Relaxed structures: amorphous C95B5 at 2.369 g/cm³

A learned potential made each cell by melting and quenching, and DFT then relaxed it at 0 K.

A cell of the glass, at a fixed density (B6C95), relaxed in r2SCAN+rVV10:
101
Lattice="9.4551 0 0 0 9.4551 0 0 0 9.4551" pbc="T T T"
B 7.211 5.642 0.02
C 3.628 0.621 0.08
C 0.75 6.959 0.316
C 7.041 8.181 0.304
C 3.695 8.708 0.367
C 8.557 3.723 0.505
C 8.567 5.113 0.517
C 0.34 3.02 0.555
C 3.458 5.649 0.627
C 6.585 6.892 0.611
C 2.762 2.849 0.886
C 0.305 5.701 0.878
C 2.835 1.346 1.062
C 1.793 7.341 1.085
C 7.864 0.924 1.239
C 1.482 3.631 1.173
C 5.685 4.161 1.273
C 7.069 9.125 1.276
C 2.61 8.505 1.433
C 1.943 0.367 1.546
B 4.209 4.703 1.546
C 1.368 5.033 1.52
B 4.089 2.277 1.687
C 5.579 2.682 1.664
C 2.398 6.173 1.719
C 6.125 6.608 1.893
C 6.807 1.879 2.097
C 8.994 0.965 2.269
C 6.182 5.207 2.255
C 0.864 0.66 2.43
C 6.341 8.979 2.485
C 5.943 7.64 2.846
C 2.985 8.132 2.922
C 6.263 0.783 3.03
C 7.66 2.714 3.042
C 3.817 4.673 3.049
C 4.702 2.458 3.147
C 2.926 6.754 3.056
C 8.757 1.963 3.264
C 6.715 4.992 3.523
C 1.343 1.282 3.648
C 4.265 3.614 3.782
C 7.564 3.875 3.814
C 3.448 5.727 3.928
C 3.264 9.115 3.94
C 5.488 1.551 3.955
C 0.37 2.209 4.12
C 5.806 7.234 4.176
C 2.459 0.846 4.288
C 6.493 6.019 4.476
C 8.502 4.023 4.896
C 4.11 8.89 5.022
C 0.246 3.216 5.094
C 4.437 3.962 5.11
C 8.516 9.007 5.093
C 5.223 7.991 5.23
C 5.769 1.912 5.266
C 3.926 5.307 5.282
C 2.759 1.339 5.611
C 7.126 5.939 5.712
C 8.233 5.051 5.809
C 7.846 0.556 5.867
C 5.182 3.093 5.877
C 3.742 0.385 6.052
C 6.763 1.407 6.182
C 1.228 3.48 6.16
C 9.057 0.108 6.269
C 2.25 2.387 6.459
C 5.69 7.753 6.537
C 3.852 5.819 6.583
C 2.178 7.797 6.573
C 6.839 6.916 6.691
C 9.201 5.342 6.753
C 0.993 4.695 6.905
C 2.661 6.546 6.867
C 5.708 3.258 7.181
C 4.262 0.316 7.319
C 6.673 2.164 7.377
C 1.194 8.117 7.463
C 0.408 9.411 7.52
C 9.003 6.436 7.6
C 7.833 7.151 7.672
B 4.897 8.432 7.67
C 1.807 5.675 7.792
C 2.647 2.203 7.894
C 4.401 5.33 7.898
C 5.431 4.286 8.079
C 3.651 1.13 8.236
B 1.173 1.29 8.175
C 0.776 6.876 8.28
C 8.673 9.347 8.473
C 7.42 2.115 8.563
C 7.827 8.309 8.568
B 2.88 4.847 8.727
C 2.767 3.292 8.899
C 4.279 7.773 8.913
C 4.218 6.38 9.052
C 8.414 1.164 9.221
C 0.312 1.831 9.235
C 7.396 3.285 9.269
C 6.329 4.317 9.257

A cell of the glass, at a fixed density (B4C93), relaxed in r2SCAN+rVV10:
97
Lattice="9.3343 0 0 0 9.3343 0 0 0 9.3343" pbc="T T T"
C 1.736 4.579 0.034
C 5.434 9.213 0.01
C 5.698 1.532 0.085
C 3.512 2.842 0.387
C 7.123 1.743 0.502
C 1.607 5.992 0.461
C 3.261 8.05 0.468
C 1.533 0.612 0.658
C 5.712 6.602 0.733
C 0.483 1.554 0.945
C 2.716 3.821 0.934
C 7.128 7.264 0.852
C 4.697 2.229 1.068
C 5.923 8.155 1.133
C 7.54 1.729 1.816
C 1.048 6.005 1.79
C 3.305 8.556 1.846
C 2.18 0.033 1.917
C 5.673 5.549 1.891
C 9.018 1.427 2.062
C 7.75 6.715 2.078
C 2.94 4.348 2.317
C 9.256 6.67 2.309
C 5.077 2.265 2.448
C 6.939 5.442 2.445
C 5.676 8.255 2.624
B 4.327 5.153 2.655
C 2.023 5.484 2.664
C 6.48 1.919 2.833
C 4.295 8.467 2.933
C 1.678 0.333 3.233
C 0.38 0.879 3.258
B 7.087 7.667 3.262
C 2.967 3.325 3.573
C 0.133 7.073 3.596
C 4.237 2.626 3.657
B 7.518 4.598 3.662
C 2.422 6.19 3.843
C 8.742 3.581 3.982
C 3.903 5.926 3.956
C 6.918 1.989 4.165
C 8.331 2.342 4.339
C 8.32 7.663 4.263
C 3.679 8.624 4.308
C 1.322 6.958 4.355
C 2.418 9.217 4.464
C 9.266 1.239 4.553
C 2.035 3.383 4.72
C 0.652 3.977 4.755
C 4.818 6.534 4.874
C 4.721 2.297 4.99
C 7.088 5.113 5.02
C 6.098 1.962 5.348
C 6.094 6.108 5.35
C 4.354 7.834 5.35
C 8.74 7.805 5.551
C 0.424 0.79 5.745
C 0.942 7.577 5.694
C 0.216 4.752 5.831
C 1.566 9.068 5.843
C 8.171 5.168 5.941
C 2.53 2.91 5.982
C 3.853 2.473 6.068
C 6.58 6.833 6.533
C 6.585 1.864 6.728
C 7.859 7.644 6.651
C 4.497 8.068 6.723
C 9.232 1.412 6.912
C 1.098 5.31 6.907
C 1.354 6.691 6.871
C 7.846 6.092 7.008
C 7.929 1.759 7.272
C 4.253 2.322 7.435
C 2.199 8.951 7.421
C 1.996 2.911 7.463
C 5.574 7.328 7.504
C 3.677 8.817 7.557
C 5.624 2.282 7.914
C 1.468 4.278 7.923
C 1.926 7.496 7.865
C 0.929 1.775 7.954
C 7.752 8.251 8.009
B 6.278 8.566 8.226
C 3.259 2.605 8.291
C 6.086 3.759 8.266
C 5.43 4.923 8.331
C 8.263 5.99 8.385
C 1.665 0.595 8.548
C 7.47 3.694 8.631
C 5.36 6.21 8.633
C 7.994 2.28 8.728
C 8.428 4.631 8.884
C 0.387 3.933 9.047
C 7.945 7.27 8.974
C 4.049 8.783 8.95
C 0.136 2.406 9.095
C 2.225 7.165 9.202

A cell of the glass, at a fixed density (B6C95), relaxed in r2SCAN+rVV10:
101
Lattice="9.4551 0 0 0 9.4551 0 0 0 9.4551" pbc="T T T"
C 3.213 0.224 0.028
C 8.619 4.189 0.01
C 5.385 1.328 0.053
C 5.063 6.144 0.217
C 6.396 5.607 0.412
C 7.293 9.316 0.697
C 5.933 0.265 0.785
C 3.884 6.116 1.06
C 3.043 7.243 1.116
B 3.666 8.664 1.118
C 0.992 9.3 1.22
C 2.454 0.254 1.395
C 1.681 7.056 1.442
C 8.437 4.523 1.523
C 6.82 4.836 1.591
C 1.117 5.78 1.571
C 0.661 7.954 1.556
C 5.117 8.883 1.572
C 2.029 4.726 1.698
C 3.448 4.931 1.661
C 9.211 5.809 1.736
B 7.395 8.088 1.672
C 8.824 7.305 1.926
C 2.071 1.362 2.149
C 9.451 3.347 2.069
C 1.452 3.546 2.082
C 0.648 0.964 2.3
C 9.047 2.057 2.299
C 4.41 4.12 2.321
C 5.875 8.045 2.4
C 2.478 2.621 2.459
C 5.86 4.523 2.611
C 7.779 1.794 2.79
C 3.837 2.957 2.855
C 6.729 1.68 3.397
C 5.269 7.22 3.395
C 8.565 7.717 3.41
B 6.342 6.214 3.636
C 0.579 0.387 3.686
C 4.316 2.101 3.894
C 7.772 6.65 3.985
C 9.042 8.851 4.049
C 5.566 1.489 4.109
C 6.112 4.674 4.118
C 4.004 6.945 4.075
B 3.705 5.382 4.42
C 8.309 5.542 4.621
C 0.936 1.104 4.839
C 3.347 1.498 4.798
C 2.365 4.773 4.764
C 2.03 2.097 4.94
C 7.334 4.534 4.855
C 1.407 5.801 4.861
C 4.978 4.786 4.991
C 0.148 5.204 4.961
C 5.398 0.475 5.096
C 1.71 3.476 5.075
C 3.241 7.538 5.084
C 0.327 3.853 5.341
C 1.887 7.067 5.381
C 8.714 9.157 5.421
C 3.999 0.419 5.467
B 6.229 8.885 5.838
C 0.072 0.69 5.924
C 7.436 3.824 6.079
C 7.692 8.474 6.115
C 3.721 8.52 6.206
C 8.79 3.42 6.262
C 5.08 4.609 6.359
C 1.358 7.587 6.547
C 5.187 8.148 6.604
C 6.239 3.855 6.886
C 8.129 7.534 7.075
C 0.075 7.06 7.183
C 0.208 1.247 7.299
C 3.981 4.579 7.343
C 2.585 8.132 7.375
C 9.374 2.841 7.496
C 5.654 7.336 7.615
C 2.813 5.477 7.688
C 1.277 3.535 7.837
C 1.476 4.98 7.816
B 1.654 1.184 7.884
C 0.267 5.859 7.905
C 7.059 6.989 7.865
C 3.26 6.821 7.994
C 5.77 3.262 8.079
C 4.38 3.556 8.204
C 2.161 2.563 8.256
C 2.22 9.286 8.405
C 4.682 6.789 8.462
C 9.273 0.452 8.561
C 3.497 2.589 8.71
C 8.53 3.038 8.74
C 8.657 5.421 8.717
C 7.368 6.029 8.839
C 6.273 2.273 8.95
C 7.617 1.995 9.07
C 4.024 1.406 9.245
C 0.891 9.338 9.167
C 8.065 0.682 9.312
